Relaxed surfaces of TmSiRh2 (Cmcm)

Miller indices refer to the conventional cell with roughly a = 3.9 Å, b = 17.5 Å, c = 4.0 Å. A slab's termination, or an adsorbate's site, needn't be the most stable one. Unless it was free, the lattice is the bulk crystal's, which may come from another functional.

A (010) slab (4 Rh, 2 Si and 2 Tm atoms), relaxed in r2SCAN:
8
Lattice="3.9152 0 0 0 4.0231 0 0 0 22.4368" pbc="T T F"
Rh 0 1.006 7.701
Tm 1.958 3.017 8.646
Si 0 1.006 9.918
Rh 1.958 1.006 11.239
Rh 0 3.017 11.198
Si 1.958 3.017 12.519
Tm 0 1.006 13.791
Rh 1.958 3.017 14.735

A (010) slab with H2O added as an adsorbate (2 H, 1 O, 16 Rh, 8 Si and 8 Tm atoms), relaxed in r2SCAN with the first 20 atoms held:
35
Lattice="0 8.0462 0 -7.8304 -4.0231 0 0 0 22.4368" pbc="T T F"
Rh -3.915 1.006 6.451
Rh 0 1.006 6.451
Rh -3.915 5.029 6.451
Rh 0 5.029 6.451
Tm -5.873 -1.006 7.396
Tm -1.958 -1.006 7.396
Tm -5.873 3.017 7.396
Tm -1.958 3.017 7.396
Si -3.915 1.006 8.668
Si 0 1.006 8.668
Si -3.915 5.029 8.668
Si 0 5.029 8.668
Rh -3.915 -1.006 9.948
Rh -3.915 3.017 9.948
Rh 0 3.017 9.948
Rh 0 7.04 9.948
Rh -5.873 -3.017 9.989
Rh -5.873 1.006 9.989
Rh -1.958 1.006 9.989
Rh -1.958 5.029 9.989
Si -5.889 -1.016 11.268
Si -5.889 3.027 11.267
Si -1.941 3.02 11.266
Si -1.942 7.037 11.266
Tm -3.873 1.006 12.475
Tm -3.913 5.028 12.503
Tm -7.827 1.004 12.558
Tm -0.026 1.001 12.676
Rh -5.709 -0.855 13.476
Rh -5.714 2.866 13.475
Rh -2.061 3.084 13.48
Rh -2.06 6.975 13.48
O -7.704 -3.004 15.014
H -7.171 -2.192 15.146
H -7.084 4.297 15.158

A (010) slab with H2O added as an adsorbate (2 H, 1 O, 16 Rh, 8 Si and 8 Tm atoms), relaxed in r2SCAN with the first 20 atoms held:
35
Lattice="0 8.0462 0 -7.8304 -4.0231 0 0 0 22.4368" pbc="T T F"
Rh -3.915 1.006 6.451
Rh 0 1.006 6.451
Rh -3.915 5.029 6.451
Rh 0 5.029 6.451
Tm -5.873 -1.006 7.396
Tm -1.958 -1.006 7.396
Tm -5.873 3.017 7.396
Tm -1.958 3.017 7.396
Si -3.915 1.006 8.668
Si 0 1.006 8.668
Si -3.915 5.029 8.668
Si 0 5.029 8.668
Rh -3.915 -1.006 9.948
Rh -3.915 3.017 9.948
Rh 0 3.017 9.948
Rh 0 7.04 9.948
Rh -5.873 -3.017 9.989
Rh -5.873 1.006 9.989
Rh -1.958 1.006 9.989
Rh -1.958 5.029 9.989
Si -5.873 -1.004 11.267
Si -1.956 -1.005 11.266
Si -5.876 3.019 11.265
Si -1.955 3.014 11.288
Tm -3.914 1.019 12.533
Tm -0.016 1.032 12.547
Tm -3.916 5.027 12.511
Tm -0.01 5.018 12.534
Rh -5.854 -1.001 13.484
Rh -1.966 -1.008 13.482
Rh -5.889 3.021 13.481
Rh -1.987 3.047 13.541
O -2.303 3.351 15.825
H -3.262 3.245 15.877
H -2.155 4.301 15.912

A (010) slab with NH3 added as an adsorbate (3 H, 1 N, 16 Rh, 8 Si and 8 Tm atoms), relaxed in r2SCAN with the first 20 atoms held:
36
Lattice="0 8.0462 0 -7.8304 -4.0231 0 0 0 22.4368" pbc="T T F"
Rh -3.915 1.006 6.451
Rh 0 1.006 6.451
Rh -3.915 5.029 6.451
Rh 0 5.029 6.451
Tm -5.873 -1.006 7.396
Tm -1.958 -1.006 7.396
Tm -5.873 3.017 7.396
Tm -1.958 3.017 7.396
Si -3.915 1.006 8.668
Si 0 1.006 8.668
Si -3.915 5.029 8.668
Si 0 5.029 8.668
Rh -3.915 -1.006 9.948
Rh -3.915 3.017 9.948
Rh 0 3.017 9.948
Rh 0 7.04 9.948
Rh -5.873 -3.017 9.989
Rh -5.873 1.006 9.989
Rh -1.958 1.006 9.989
Rh -1.958 5.029 9.989
Si -5.868 -1.006 11.267
Si -1.957 -1.006 11.267
Si -5.877 3.017 11.266
Si -1.958 3.017 11.284
Tm -3.901 1.027 12.542
Tm -0.013 1.028 12.542
Tm -3.901 5.008 12.542
Tm -0.013 5.006 12.542
Rh -5.849 -1.006 13.483
Rh -5.9 3.017 13.481
Rh -1.954 7.04 13.484
Rh -1.977 3.017 13.572
N -2.017 3.017 15.793
H -2.973 3.017 16.129
H -1.551 2.196 16.16
H -1.551 3.839 16.16

A (010) slab with NH3 added as an adsorbate (3 H, 1 N, 16 Rh, 8 Si and 8 Tm atoms), relaxed in r2SCAN with the first 20 atoms held:
36
Lattice="0 8.0462 0 -7.8304 -4.0231 0 0 0 22.4368" pbc="T T F"
Rh -3.915 1.006 6.451
Rh 0 1.006 6.451
Rh -3.915 5.029 6.451
Rh 0 5.029 6.451
Tm -5.873 -1.006 7.396
Tm -1.958 -1.006 7.396
Tm -5.873 3.017 7.396
Tm -1.958 3.017 7.396
Si -3.915 1.006 8.668
Si 0 1.006 8.668
Si -3.915 5.029 8.668
Si 0 5.029 8.668
Rh -3.915 -1.006 9.948
Rh -3.915 3.017 9.948
Rh 0 3.017 9.948
Rh 0 7.04 9.948
Rh -5.873 -3.017 9.989
Rh -5.873 1.006 9.989
Rh -1.958 1.006 9.989
Rh -1.958 5.029 9.989
Si -5.856 -1.014 11.265
Si -1.974 -1.014 11.265
Si -5.855 3.026 11.266
Si -1.975 3.026 11.266
Tm -7.818 -3.013 12.496
Tm -3.915 1.005 12.55
Tm -0.013 5.033 12.496
Tm -3.915 5.035 12.782
Rh -6.004 -0.888 13.475
Rh -1.827 -0.888 13.475
Rh -6.002 2.908 13.477
Rh -1.829 2.908 13.477
N -3.915 5.006 15.213
H -3.915 4.045 15.548
H -4.738 5.471 15.588
H -3.092 5.471 15.588
